Relaxed structures from a DFT study of these cases:
- the reaction N-H* + Hf(NMe2)4 → N-Hf(NMe2)3* + HNMe2 (Hf(NMe2)4 = tetrakis(dimethylamido)hafnium) at a full inhibitor layer of hexafluoroacetylacetone (enol) (bound by Hhfac + NH2* → C5HO2F6* + NH3; 1.7 per nm²), less one molecule per cell, on amorphous Si3N4 with 4.3 NH2 and 4.3 NH per nm²
- tetrakis(dimethylamido)hafnium adsorbed on a full inhibitor layer of hexafluoroacetylacetone (enol) (bound by Hhfac + NH2* → C5HO2F6* + NH3; 1.7 per nm²), less one molecule per cell, on amorphous Si3N4 with 4.3 NH2 and 4.3 NH per nm²
- the reaction [C5HF6O2]* + Hf(NMe2)4 → NMe2* + [C5HF6O2]Hf(NMe2)3 (Hf(NMe2)4 = tetrakis(dimethylamido)hafnium) at a full inhibitor layer of hexafluoroacetylacetone (enol) (bound by Hhfac + NH2* → C5HO2F6* + NH3; 1.7 per nm²), less one molecule per cell, on amorphous Si3N4 with 4.3 NH2 and 4.3 NH per nm²
- tetrakis(dimethylamido)hafnium adsorbed on a full inhibitor layer of hexafluoroacetylacetone (enol) (bound by Hhfac + NH2* → C5HO2F6* + NH3; 1.7 per nm²) on amorphous Si3N4 with 4.3 NH2 and 4.3 NH per nm²
- the reaction N-H* + Hf(NMe2)4 → N-Hf(NMe2)3* + HNMe2 (Hf(NMe2)4 = tetrakis(dimethylamido)hafnium) at a full inhibitor layer of hexafluoroacetylacetone (enol) (bound by Hhfac + NH2* → C5HO2F6* + NH3; 1.7 per nm²) on amorphous Si3N4 with 4.3 NH2 and 4.3 NH per nm²
- the reaction [C5HF6O2]* + Hf(NMe2)4 → NMe2* + [C5HF6O2]Hf(NMe2)3 (Hf(NMe2)4 = tetrakis(dimethylamido)hafnium) at a full inhibitor layer of hexafluoroacetylacetone (enol) (bound by Hhfac + NH2* → C5HO2F6* + NH3; 1.7 per nm²) on amorphous Si3N4 with 4.3 NH2 and 4.3 NH per nm²

They can include metastable forms and reference structures, such as a clean host or a free molecule. Learned potentials proposed many of the starting structures, and made any amorphous part.

A molecule (C8H24HfN4), relaxed in r2SCAN+rVV10:
37
C8H24HfN4
Hf 0.001 0.001 0.004
C -1.794 0.04 -2.398
N -1.779 0.21 -0.959
C -3.101 0.444 -0.426
H -2.433 -0.802 -2.706
H -2.166 0.938 -2.913
H -0.785 -0.161 -2.776
H -3.554 1.354 -0.848
H -3.062 0.559 0.659
H -3.785 -0.389 -0.65
C 2.313 -1.828 -1.15
N 0.958 -1.658 -0.68
C 0.183 -2.877 -0.802
H 2.344 -2.13 -2.208
H 2.87 -0.893 -1.054
H 2.848 -2.602 -0.579
H -0.847 -2.718 -0.462
H 0.606 -3.694 -0.199
H 0.133 -3.23 -1.843
C 0.988 2.696 -1.32
N 1.161 1.634 -0.355
C 2.316 1.852 0.493
H 0.106 2.513 -1.937
H 1.858 2.784 -1.988
H 0.858 3.674 -0.831
H 2.414 1.048 1.231
H 3.25 1.882 -0.088
H 2.245 2.8 1.048
C -0.714 1.005 2.735
N -0.331 -0.185 2.003
C -0.19 -1.333 2.868
H -0.791 1.868 2.063
H -1.689 0.886 3.23
H 0.02 1.262 3.514
H 0.109 -2.212 2.293
H 0.571 -1.166 3.646
H -1.132 -1.571 3.385

A slab (C18F12H50HfN48O4Si31), relaxed in r2SCAN+rVV10 with the first 39 atoms held:
164
Lattice="10.7284 0 0 0.5929 10.8538 0 0 0 30" pbc="T T F"
H 2.188 4.547 6
H 5.754 2.33 6.18
H 10.494 4.261 6.169
H 3.997 7.335 6.398
H 6.981 8.052 6.418
H 3.483 2.948 6.589
H 6.258 10.457 6.727
H 5.228 4.859 6.786
Si 1.007 4.577 6.898
H 1.956 8.568 7.009
H 10.335 1.802 7.178
N 3.734 6.919 7.282
Si 5.192 1.868 7.478
N 3.711 2.662 7.536
N 8.811 6.255 7.483
H 2.967 10.382 7.474
N 5.474 0.144 7.553
H 8.732 0.884 7.606
H 11.187 8.916 7.608
N 0.959 6.191 7.706
Si 7.428 7.49 7.714
N 8.138 0.096 7.828
Si 4.791 5.75 7.882
Si 2.231 7.385 7.867
N 10.335 8.554 8.019
N 1.193 3.546 8.275
Si 10.277 6.88 8.401
N 3.258 10.443 8.433
Si 10.619 2.415 8.501
N 6.178 6.616 8.522
Si 6.697 0.455 8.707
N 6.376 2.136 8.839
Si 2.889 3.427 8.774
Si 9.291 9.658 8.783
Si 8.696 4.95 8.914
N 7.897 8.588 8.904
N 9.094 3.269 8.985
N 3.942 4.813 9.137
N 2.371 7.853 9.543
Si 2.257 0.798 9.612
N 0.532 1.127 9.556
Si 3.481 9.26 9.63
Si 7.502 3.027 9.84
N 9.799 5.97 9.787
N 7.271 4.736 9.884
N 3.068 2.266 10.003
N 4.981 8.642 10.022
Si 6.642 8.916 10.035
Si 6.422 6.193 10.21
N 7.102 10.528 10.346
N 9.641 10.503 10.325
Si 3.917 5.103 10.827
N 3.416 10.561 10.803
Si 10.526 0.249 10.897
Si 1.95 7.068 11.116
N 7.059 7.58 11.075
N 5.013 6.294 11.235
N 2.293 5.348 11.288
Si 10.029 5.736 11.443
N 7.808 2.459 11.458
Si 8.417 10.324 11.52
Si 3.667 2.458 11.622
N 4.636 3.805 11.604
Si 4.692 7.943 11.623
N 0.954 9.661 11.613
N 10.524 4.109 11.793
N 11.094 7.045 11.794
N 3.034 7.992 12.146
N 4.758 1.269 12.208
Si 4.398 10.712 12.232
N 10.516 1.353 12.266
Si 9.45 2.768 12.283
Si 1.434 4.257 12.399
N 8.938 8.844 12.407
Si 6.47 1.775 12.545
H 5.1 4.012 12.487
N 8.677 5.965 12.48
Si 7.939 7.47 12.498
Si 10.63 8.572 12.476
N 2.231 2.71 12.593
N 5.291 9.28 12.588
Si 2.147 9.361 12.833
N 7.398 0.385 12.897
Si 1.317 1.378 13.179
H 8.582 5.281 13.225
N 2.958 10.824 13.296
H 5.483 9.152 13.572
N 6.197 2.875 13.814
H 7.918 10.709 13.753
N 9.087 3.216 13.92
O 6.904 7.452 13.858
N 0.886 8.845 13.89
N 1.307 4.835 14.017
H 6.967 3.39 14.215
H 0.957 5.774 14.165
H 9.915 3.611 14.365
F 4.728 5.675 14.391
H 8.747 2.468 14.514
H 5.467 2.634 14.472
H 2.093 4.653 14.626
H 0.933 8.22 14.679
O 0.836 1.673 14.77
O 9.624 7.156 14.944
C 6.706 6.823 14.986
F 4.521 7.73 15.042
C 5.216 6.597 15.24
O 3.737 1.639 15.384
F 9.38 0.231 15.49
C 0.889 0.924 15.846
C 9.014 6.599 15.837
F 5.949 10.362 15.806
C 7.593 6.399 15.919
C 3.346 0.74 16.102
C 10.228 0.69 16.42
C 1.983 0.432 16.469
H 5.731 3.469 16.47
F 4.967 6.183 16.483
H 2.017 3.291 16.563
H 7.492 3.616 16.625
H 3.574 4.109 16.585
H 6.724 2.03 16.726
C 5.025 10.68 16.735
F 10.018 4.697 16.836
H 7.195 5.918 16.802
F 9.728 1.865 16.861
C 6.604 3.087 17.009
C 9.835 6.018 17.016
F 11.031 6.602 17.092
C 2.649 3.967 17.153
H 2.13 4.936 17.202
F 4.534 9.531 17.223
H 2.414 10.629 17.312
F 10.817 10.689 17.448
F 5.065 0.452 17.739
F 9.211 6.183 18.194
N 6.44 3.265 18.431
N 2.926 3.43 18.471
H 1.147 2.289 18.606
H 3.512 7.367 18.579
H 5.999 7.407 18.635
H 8.511 3.294 18.88
H 7.758 1.696 18.979
C 7.588 2.768 19.165
C 1.706 3.06 19.158
H 1.023 3.918 19.274
Hf 4.719 3.885 19.355
N 4.759 5.912 19.482
H 2.663 6.09 19.467
H 6.849 6.109 19.497
C 3.557 6.721 19.469
C 5.951 6.732 19.505
H 1.929 2.672 20.154
H 7.445 2.904 20.241
H 4.881 1.304 20.327
H 3.503 7.377 20.351
H 5.988 7.365 20.403
C 4.817 1.748 21.33
N 4.682 3.19 21.252
H 3.96 1.28 21.838
H 5.727 1.45 21.871
H 4.549 4.897 22.445
C 4.636 3.815 22.551
H 3.778 3.459 23.141
H 5.541 3.601 23.138

A slab (C18F12H50HfN48O4Si31), relaxed in r2SCAN+rVV10 with the first 39 atoms held:
164
Lattice="10.7284 0 0 0.5929 10.8538 0 0 0 30" pbc="T T F"
H 2.188 4.547 6
H 5.754 2.33 6.18
H 10.494 4.261 6.169
H 3.997 7.335 6.398
H 6.981 8.052 6.418
H 3.483 2.948 6.589
H 6.258 10.457 6.727
H 5.228 4.859 6.786
Si 1.007 4.577 6.898
H 1.956 8.568 7.009
H 10.335 1.802 7.178
N 3.734 6.919 7.282
Si 5.192 1.868 7.478
N 3.711 2.662 7.536
N 8.811 6.255 7.483
H 2.967 10.382 7.474
N 5.474 0.144 7.553
H 8.732 0.884 7.606
H 11.187 8.916 7.608
N 0.959 6.191 7.706
Si 7.428 7.49 7.714
N 8.138 0.096 7.828
Si 4.791 5.75 7.882
Si 2.231 7.385 7.867
N 10.335 8.554 8.019
N 1.193 3.546 8.275
Si 10.277 6.88 8.401
N 3.258 10.443 8.433
Si 10.619 2.415 8.501
N 6.178 6.616 8.522
Si 6.697 0.455 8.707
N 6.376 2.136 8.839
Si 2.889 3.427 8.774
Si 9.291 9.658 8.783
Si 8.696 4.95 8.914
N 7.897 8.588 8.904
N 9.094 3.269 8.985
N 3.942 4.813 9.137
N 2.371 7.853 9.543
Si 2.256 0.798 9.612
N 0.532 1.127 9.555
Si 3.48 9.26 9.632
Si 7.502 3.026 9.84
N 9.8 5.969 9.786
N 7.27 4.736 9.882
N 3.07 2.264 10.001
N 4.98 8.644 10.028
Si 6.641 8.915 10.034
Si 6.422 6.192 10.212
N 7.101 10.526 10.347
N 9.639 10.5 10.325
Si 3.916 5.104 10.827
N 3.413 10.561 10.805
Si 10.523 0.25 10.896
Si 1.948 7.071 11.115
N 7.059 7.58 11.074
N 5.013 6.293 11.243
N 2.292 5.351 11.283
Si 10.03 5.736 11.442
N 7.809 2.458 11.457
Si 8.417 10.318 11.519
Si 3.668 2.456 11.621
N 4.634 3.805 11.604
Si 4.69 7.944 11.628
N 0.951 9.663 11.614
N 10.528 4.11 11.793
N 11.094 7.046 11.796
N 3.03 7.997 12.14
N 4.759 1.267 12.209
Si 4.397 10.712 12.234
N 10.512 1.355 12.263
Si 9.45 2.771 12.281
Si 1.439 4.259 12.395
N 8.936 8.839 12.41
Si 6.474 1.77 12.546
H 5.103 4.01 12.484
N 8.672 5.957 12.47
Si 7.938 7.463 12.497
Si 10.631 8.572 12.481
N 2.228 2.709 12.583
N 5.285 9.277 12.603
Si 2.146 9.368 12.832
N 7.402 0.38 12.895
Si 1.311 1.383 13.177
H 8.588 5.277 13.22
N 2.959 10.832 13.301
H 5.422 9.131 13.594
N 6.215 2.864 13.814
H 7.93 10.709 13.755
N 9.088 3.228 13.917
O 6.886 7.412 13.853
N 0.891 8.849 13.89
N 1.337 4.843 14.013
H 6.971 3.418 14.186
H 1.046 5.802 14.16
H 9.921 3.614 14.36
H 8.739 2.487 14.514
H 5.466 2.674 14.467
H 2.111 4.612 14.622
F 4.428 7.321 14.717
H 0.936 8.23 14.684
O 0.817 1.696 14.756
F 4.943 5.229 14.764
O 9.633 7.183 14.88
C 6.729 6.767 14.977
O 3.705 1.844 15.328
C 5.259 6.437 15.27
F 9.444 0.167 15.565
C 9.06 6.602 15.782
C 0.914 0.997 15.865
C 7.649 6.362 15.888
C 3.376 0.917 16.039
F 4.814 9.552 16.008
F 5.682 0.287 16.108
C 2.04 0.579 16.482
C 10.271 0.721 16.46
H 6.852 2.373 16.459
C 5.062 10.781 16.521
H 2.001 3.465 16.593
F 5.012 6.397 16.586
F 9.706 1.889 16.84
H 3.645 4.084 16.757
F 10.057 4.713 16.824
H 7.283 5.86 16.773
H 5.993 3.845 16.925
C 9.922 6.045 16.942
F 0.409 6.594 16.931
C 6.715 3.097 17.274
C 2.687 3.989 17.274
H 7.683 3.603 17.42
H 2.283 5.001 17.427
H 2.529 10.801 17.354
F 10.912 10.779 17.534
F 5.083 10.646 17.857
F 9.363 6.292 18.139
H 7.273 0.641 18.171
H 0.91 2.413 18.526
N 6.251 2.469 18.491
N 2.843 3.28 18.527
C 7.152 1.425 18.934
H 6.584 6.511 18.995
H 8.157 1.819 19.149
C 1.561 3.039 19.154
H 4.205 6.992 19.152
H 1.013 3.978 19.334
Hf 4.652 3.24 19.499
H 7.207 4.96 19.597
H 6.774 0.953 19.844
N 5.128 5.194 19.784
C 6.467 5.744 19.777
H 3.122 5.812 19.91
C 4.13 6.233 19.946
H 3.802 0.709 20.083
H 1.687 2.536 20.117
H 6.715 6.228 20.734
H 4.242 6.756 20.907
C 3.965 0.956 21.142
N 4.44 2.319 21.285
H 4.682 0.222 21.537
H 3.006 0.796 21.657
C 4.651 2.694 22.663
H 5.019 3.719 22.722
H 5.386 2.038 23.151
H 3.722 2.631 23.248

A slab (C18F12H50HfN48O4Si31), relaxed in r2SCAN+rVV10 with the first 39 atoms held:
164
Lattice="10.7284 0 0 0.5929 10.8538 0 0 0 30" pbc="T T F"
H 2.188 4.547 6
H 5.754 2.33 6.18
H 10.494 4.261 6.169
H 3.997 7.335 6.398
H 6.981 8.052 6.418
H 3.483 2.948 6.589
H 6.258 10.457 6.727
H 5.228 4.859 6.786
Si 1.007 4.577 6.898
H 1.956 8.568 7.009
H 10.335 1.802 7.178
N 3.734 6.919 7.282
Si 5.192 1.868 7.478
N 3.711 2.662 7.536
N 8.811 6.255 7.483
H 2.967 10.382 7.474
N 5.474 0.144 7.553
H 8.732 0.884 7.606
H 11.187 8.916 7.608
N 0.959 6.191 7.706
Si 7.428 7.49 7.714
N 8.138 0.096 7.828
Si 4.791 5.75 7.882
Si 2.231 7.385 7.867
N 10.335 8.554 8.019
N 1.193 3.546 8.275
Si 10.277 6.88 8.401
N 3.258 10.443 8.433
Si 10.619 2.415 8.501
N 6.178 6.616 8.522
Si 6.697 0.455 8.707
N 6.376 2.136 8.839
Si 2.889 3.427 8.774
Si 9.291 9.658 8.783
Si 8.696 4.95 8.914
N 7.897 8.588 8.904
N 9.094 3.269 8.985
N 3.942 4.813 9.137
N 2.371 7.853 9.543
Si 2.257 0.798 9.612
N 0.533 1.127 9.554
Si 3.481 9.26 9.631
Si 7.501 3.027 9.841
N 9.8 5.97 9.786
N 7.27 4.737 9.882
N 3.069 2.265 10.003
N 4.981 8.646 10.027
Si 6.642 8.916 10.034
Si 6.422 6.193 10.21
N 7.101 10.528 10.346
N 9.64 10.505 10.324
Si 3.916 5.102 10.827
N 3.415 10.561 10.806
Si 10.525 0.25 10.893
Si 1.95 7.07 11.117
N 7.055 7.582 11.075
N 5.011 6.294 11.229
N 2.293 5.349 11.288
Si 10.031 5.736 11.442
N 7.806 2.461 11.46
Si 8.416 10.324 11.518
Si 3.666 2.457 11.623
N 4.635 3.804 11.604
Si 4.694 7.942 11.626
N 0.955 9.661 11.61
N 10.527 4.11 11.791
N 11.096 7.046 11.799
N 3.034 7.993 12.148
N 4.757 1.269 12.214
Si 4.398 10.712 12.237
N 10.512 1.354 12.26
Si 9.449 2.77 12.279
Si 1.437 4.259 12.399
N 8.937 8.843 12.401
H 5.102 4.012 12.485
N 8.675 5.962 12.47
Si 7.939 7.468 12.497
Si 10.63 8.574 12.477
Si 6.471 1.775 12.552
N 2.227 2.709 12.59
N 5.285 9.275 12.604
Si 2.148 9.366 12.831
N 7.399 0.384 12.897
Si 1.31 1.381 13.175
H 8.572 5.271 13.208
N 2.958 10.831 13.299
H 5.457 9.134 13.591
N 6.2 2.871 13.825
H 7.921 10.707 13.752
N 9.088 3.223 13.915
O 6.902 7.429 13.858
N 0.887 8.857 13.889
N 1.326 4.836 14.019
H 6.967 3.389 14.226
F 4.745 5.652 14.208
H 1.06 5.801 14.172
H 9.915 3.623 14.355
H 8.752 2.476 14.513
H 5.455 2.656 14.476
H 2.074 4.571 14.647
H 0.928 8.239 14.684
O 0.81 1.679 14.763
C 6.731 6.709 14.939
O 9.591 7.229 14.88
C 5.25 6.427 15.177
F 4.552 7.577 15.173
F 9.338 0.288 15.447
O 3.657 1.807 15.425
C 9.049 6.561 15.74
C 0.869 0.906 15.821
C 7.645 6.26 15.833
F 6.086 10.752 15.894
C 3.32 0.85 16.094
F 5.028 5.819 16.346
C 1.977 0.447 16.441
C 10.218 0.621 16.397
H 7.435 3.458 16.531
H 5.696 3.107 16.657
F 10.003 4.622 16.714
H 7.288 5.696 16.685
C 5.037 10.841 16.727
C 9.941 5.958 16.85
F 0.451 6.445 16.784
F 9.754 1.742 16.991
H 2.15 3.344 17.034
F 4.63 9.59 17
H 6.894 1.895 17.137
C 6.663 2.97 17.149
F 10.824 10.503 17.315
H 2.44 10.602 17.254
H 2.982 4.871 17.362
C 2.426 4.053 17.829
F 4.866 0.531 17.878
F 9.45 6.223 18.072
H 1.49 4.475 18.225
H 6 7.615 18.221
N 6.631 3.505 18.492
H 3.51 7.464 18.461
H 8.736 3.696 18.679
H 2.091 1.624 18.904
N 3.2 3.429 18.883
C 7.878 3.245 19.192
H 7.003 6.51 19.181
C 6.075 7.086 19.185
H 8.082 2.165 19.269
N 4.938 6.222 19.417
C 3.696 6.968 19.428
Hf 4.989 4.192 19.517
C 2.419 2.428 19.579
H 2.846 6.31 19.631
H 1.508 2.86 20.023
H 6.16 7.858 19.965
H 7.843 3.652 20.206
H 3.703 7.752 20.2
H 2.997 1.971 20.385
H 5.503 1.713 20.68
N 5.273 3.662 21.448
C 5.526 2.247 21.64
H 6.517 2.064 22.082
H 4.778 1.777 22.295
H 5.163 5.465 22.497
C 5.347 4.406 22.683
H 6.337 4.31 23.156
H 4.606 4.053 23.415

A slab (C10F12H26N44O4Si31), relaxed in r2SCAN+rVV10 with the first 39 atoms held:
127
Lattice="10.7284 0 0 0.5929 10.8538 0 0 0 25" pbc="T T F"
H 2.188 4.547 6
H 5.754 2.33 6.18
H 10.494 4.261 6.169
H 3.997 7.335 6.398
H 6.981 8.052 6.418
H 3.483 2.948 6.589
H 6.258 10.457 6.727
H 5.228 4.859 6.786
Si 1.007 4.577 6.898
H 1.956 8.568 7.009
H 10.335 1.802 7.179
N 3.734 6.919 7.282
Si 5.192 1.868 7.478
N 3.711 2.662 7.536
N 8.811 6.255 7.483
H 2.967 10.382 7.474
N 5.474 0.144 7.553
H 8.732 0.884 7.606
H 11.187 8.916 7.608
N 0.959 6.191 7.706
Si 7.428 7.49 7.714
N 8.138 0.096 7.828
Si 4.791 5.75 7.882
Si 2.231 7.385 7.867
N 10.335 8.554 8.019
N 1.193 3.546 8.275
Si 10.277 6.88 8.401
N 3.258 10.443 8.433
Si 10.619 2.415 8.501
N 6.178 6.616 8.522
Si 6.697 0.455 8.707
N 6.376 2.136 8.839
Si 2.889 3.427 8.774
Si 9.291 9.658 8.783
Si 8.696 4.95 8.914
N 7.897 8.588 8.904
N 9.094 3.269 8.985
N 3.942 4.813 9.137
N 2.371 7.853 9.543
Si 2.26 0.798 9.613
N 0.535 1.127 9.553
Si 3.482 9.261 9.632
Si 7.5 3.027 9.841
N 9.799 5.971 9.785
N 7.27 4.737 9.882
N 3.073 2.264 10.001
N 4.982 8.646 10.025
Si 6.643 8.917 10.036
Si 6.422 6.193 10.21
N 7.101 10.529 10.348
N 9.639 10.504 10.324
Si 3.915 5.103 10.826
N 3.42 10.562 10.807
Si 10.525 0.249 10.891
Si 1.949 7.07 11.116
N 7.056 7.582 11.077
N 5.011 6.294 11.227
N 2.291 5.349 11.288
Si 10.03 5.737 11.441
N 7.804 2.461 11.46
Si 8.417 10.329 11.521
Si 3.666 2.456 11.623
N 4.632 3.805 11.607
Si 4.692 7.941 11.624
N 0.956 9.664 11.612
N 10.523 4.11 11.787
N 11.094 7.047 11.795
N 3.033 7.994 12.145
N 4.758 1.272 12.222
Si 4.4 10.711 12.241
N 10.508 1.354 12.254
Si 9.447 2.77 12.275
Si 1.433 4.255 12.396
N 8.94 8.847 12.405
H 5.099 4.019 12.485
N 8.674 5.964 12.469
Si 7.943 7.471 12.497
Si 10.633 8.575 12.477
Si 6.47 1.782 12.561
N 2.22 2.703 12.577
N 5.284 9.27 12.604
Si 2.148 9.366 12.833
N 7.4 0.39 12.901
Si 1.303 1.379 13.168
H 8.576 5.276 13.21
N 2.958 10.834 13.301
H 5.453 9.129 13.591
N 6.213 2.887 13.829
H 7.916 10.708 13.753
N 9.095 3.214 13.915
O 6.946 7.452 13.889
N 0.89 8.848 13.889
N 1.321 4.814 14.02
H 6.99 3.401 14.219
H 1.044 5.772 14.193
F 4.678 5.863 14.181
H 9.93 3.611 14.345
H 8.777 2.457 14.512
H 5.442 2.732 14.467
H 2.069 4.541 14.643
H 0.934 8.222 14.677
O 0.778 1.66 14.752
C 6.769 6.678 14.932
O 9.682 7.108 14.93
C 5.281 6.468 15.212
O 3.579 2.129 15.328
F 4.681 7.664 15.383
F 5.778 10.585 15.376
F 9.45 0.164 15.531
C 9.096 6.41 15.734
C 0.938 0.949 15.84
C 7.682 6.136 15.774
C 3.381 1.135 16.001
F 5.056 5.736 16.305
C 2.106 0.618 16.438
C 4.646 0.356 16.451
C 10.333 0.547 16.459
H 7.308 5.526 16.584
F 9.843 4.418 16.809
F 0.464 6.118 16.827
F 5.573 1.19 16.929
C 9.913 5.758 16.879
F 9.798 1.61 17.097
H 2.67 10.794 17.277
F 4.999 10.275 17.378
F 11.054 10.413 17.352
F 9.42 6.128 18.075

A slab (C10F12H26N44O4Si31), relaxed in r2SCAN+rVV10 with the first 39 atoms held:
127
Lattice="10.7284 0 0 0.5929 10.8538 0 0 0 25" pbc="T T F"
H 2.188 4.547 6
H 5.754 2.33 6.18
H 10.494 4.261 6.169
H 3.997 7.335 6.398
H 6.981 8.052 6.418
H 3.483 2.948 6.589
H 6.258 10.457 6.727
H 5.228 4.859 6.786
Si 1.007 4.577 6.898
H 1.956 8.568 7.009
H 10.335 1.802 7.179
N 3.734 6.919 7.282
Si 5.192 1.868 7.478
N 3.711 2.662 7.536
N 8.811 6.255 7.483
H 2.967 10.382 7.474
N 5.474 0.144 7.553
H 8.732 0.884 7.606
H 11.187 8.916 7.608
N 0.959 6.191 7.706
Si 7.428 7.49 7.714
N 8.138 0.096 7.828
Si 4.791 5.75 7.882
Si 2.231 7.385 7.867
N 10.335 8.554 8.019
N 1.193 3.546 8.275
Si 10.277 6.88 8.401
N 3.258 10.443 8.433
Si 10.619 2.415 8.501
N 6.178 6.616 8.522
Si 6.697 0.455 8.707
N 6.376 2.136 8.839
Si 2.889 3.427 8.774
Si 9.291 9.658 8.783
Si 8.696 4.95 8.914
N 7.897 8.588 8.904
N 9.094 3.269 8.985
N 3.942 4.813 9.137
N 2.371 7.853 9.543
Si 2.26 0.798 9.613
N 0.535 1.127 9.553
Si 3.482 9.261 9.632
Si 7.501 3.027 9.841
N 9.799 5.971 9.785
N 7.27 4.737 9.882
N 3.073 2.264 10.001
N 4.982 8.645 10.025
Si 6.643 8.917 10.036
Si 6.422 6.193 10.209
N 7.101 10.528 10.348
N 9.639 10.503 10.324
Si 3.915 5.103 10.826
N 3.42 10.562 10.807
Si 10.525 0.249 10.891
Si 1.949 7.07 11.116
N 7.057 7.582 11.077
N 5.01 6.294 11.227
N 2.291 5.349 11.288
Si 10.03 5.737 11.441
N 7.804 2.461 11.46
Si 8.417 10.329 11.521
Si 3.666 2.456 11.623
N 4.632 3.805 11.607
Si 4.691 7.941 11.624
N 0.956 9.664 11.612
N 10.523 4.11 11.787
N 11.094 7.047 11.795
N 3.032 7.994 12.145
N 4.758 1.271 12.221
Si 4.401 10.711 12.241
N 10.508 1.354 12.254
Si 9.447 2.769 12.275
Si 1.433 4.255 12.396
N 8.94 8.847 12.405
H 5.098 4.019 12.486
N 8.674 5.963 12.469
Si 7.943 7.471 12.497
Si 10.632 8.574 12.477
Si 6.47 1.782 12.561
N 2.22 2.703 12.577
N 5.284 9.27 12.604
Si 2.148 9.366 12.834
N 7.401 0.39 12.901
Si 1.303 1.379 13.168
H 8.575 5.276 13.21
N 2.958 10.834 13.301
H 5.451 9.128 13.591
N 6.213 2.886 13.83
H 7.915 10.707 13.752
N 9.095 3.214 13.916
O 6.946 7.452 13.889
N 0.89 8.849 13.889
N 1.321 4.814 14.02
H 6.989 3.4 14.22
H 1.041 5.77 14.193
F 4.678 5.865 14.184
H 9.93 3.612 14.345
H 8.777 2.458 14.512
H 5.442 2.73 14.468
H 2.069 4.541 14.643
H 0.934 8.221 14.677
O 0.779 1.658 14.753
C 6.769 6.679 14.933
O 9.685 7.104 14.93
C 5.282 6.471 15.214
O 3.581 2.117 15.331
F 4.682 7.668 15.383
F 5.793 10.595 15.366
F 9.444 0.171 15.524
C 9.098 6.407 15.733
C 0.936 0.942 15.838
C 7.682 6.138 15.775
C 3.38 1.12 16
F 5.057 5.742 16.309
C 4.643 0.337 16.448
C 2.103 0.607 16.434
C 10.33 0.54 16.455
H 7.308 5.529 16.585
F 9.835 4.413 16.811
F 0.465 6.106 16.826
C 9.912 5.753 16.879
F 5.558 1.163 16.96
F 9.801 1.6 17.104
F 4.987 10.231 17.348
F 11.048 10.396 17.337
H 2.665 10.778 17.27
F 9.422 6.127 18.075

A slab (C10F12H26N44O4Si31), relaxed in r2SCAN+rVV10 with the first 39 atoms held:
127
Lattice="10.7284 0 0 0.5929 10.8538 0 0 0 25" pbc="T T F"
H 2.188 4.547 6
H 5.754 2.33 6.18
H 10.494 4.261 6.169
H 3.997 7.335 6.398
H 6.981 8.052 6.418
H 3.483 2.948 6.589
H 6.258 10.457 6.727
H 5.228 4.859 6.786
Si 1.007 4.577 6.898
H 1.956 8.568 7.009
H 10.335 1.802 7.179
N 3.734 6.919 7.282
Si 5.192 1.868 7.478
N 3.711 2.662 7.536
N 8.811 6.255 7.483
H 2.967 10.382 7.474
N 5.474 0.144 7.553
H 8.732 0.884 7.606
H 11.187 8.916 7.608
N 0.959 6.191 7.706
Si 7.428 7.49 7.714
N 8.138 0.096 7.828
Si 4.791 5.75 7.882
Si 2.231 7.385 7.867
N 10.335 8.554 8.019
N 1.193 3.546 8.275
Si 10.277 6.88 8.401
N 3.258 10.443 8.433
Si 10.619 2.415 8.501
N 6.178 6.616 8.522
Si 6.697 0.455 8.707
N 6.376 2.136 8.839
Si 2.889 3.427 8.774
Si 9.291 9.658 8.783
Si 8.696 4.95 8.914
N 7.897 8.588 8.904
N 9.094 3.269 8.985
N 3.942 4.813 9.137
N 2.371 7.853 9.543
Si 2.26 0.798 9.613
N 0.535 1.127 9.553
Si 3.482 9.261 9.632
Si 7.501 3.027 9.841
N 9.799 5.971 9.785
N 7.27 4.737 9.882
N 3.073 2.264 10.001
N 4.982 8.645 10.025
Si 6.643 8.917 10.036
Si 6.422 6.193 10.209
N 7.101 10.528 10.348
N 9.639 10.503 10.324
Si 3.915 5.103 10.826
N 3.42 10.562 10.807
Si 10.525 0.249 10.891
Si 1.949 7.07 11.117
N 7.057 7.582 11.077
N 5.011 6.294 11.227
N 2.291 5.349 11.288
Si 10.03 5.737 11.441
N 7.804 2.461 11.46
Si 8.417 10.329 11.521
Si 3.666 2.456 11.623
N 4.632 3.805 11.607
Si 4.691 7.941 11.624
N 0.956 9.664 11.612
N 10.523 4.11 11.787
N 11.094 7.047 11.795
N 3.032 7.994 12.145
N 4.758 1.271 12.221
Si 4.401 10.711 12.241
N 10.508 1.354 12.254
Si 9.447 2.769 12.275
Si 1.433 4.255 12.396
N 8.94 8.847 12.405
H 5.098 4.019 12.486
N 8.674 5.963 12.469
Si 7.943 7.471 12.497
Si 10.632 8.574 12.477
Si 6.47 1.782 12.561
N 2.22 2.703 12.577
N 5.284 9.269 12.604
Si 2.148 9.366 12.834
N 7.401 0.39 12.901
Si 1.303 1.379 13.168
H 8.575 5.276 13.21
N 2.958 10.834 13.301
H 5.451 9.128 13.591
N 6.212 2.886 13.83
H 7.915 10.707 13.752
N 9.095 3.214 13.916
O 6.946 7.452 13.889
N 0.89 8.849 13.889
N 1.32 4.814 14.02
H 6.989 3.399 14.22
H 1.039 5.77 14.193
F 4.677 5.866 14.184
H 9.93 3.611 14.345
H 8.778 2.457 14.512
H 5.442 2.729 14.469
H 2.07 4.543 14.643
H 0.935 8.221 14.677
O 0.779 1.658 14.753
C 6.769 6.678 14.932
O 9.685 7.104 14.931
C 5.282 6.471 15.214
O 3.581 2.116 15.332
F 4.683 7.668 15.385
F 5.791 10.591 15.367
F 9.443 0.173 15.523
C 9.098 6.406 15.734
C 0.936 0.941 15.838
C 7.682 6.137 15.774
C 3.38 1.119 16
F 5.057 5.74 16.308
C 4.643 0.336 16.449
C 2.103 0.605 16.434
C 10.33 0.538 16.454
H 7.308 5.528 16.585
F 9.834 4.412 16.812
F 0.464 6.105 16.827
C 9.911 5.752 16.88
F 5.56 1.163 16.957
F 9.802 1.595 17.108
F 11.047 10.391 17.333
H 2.665 10.776 17.27
F 4.988 10.233 17.352
F 9.421 6.127 18.075
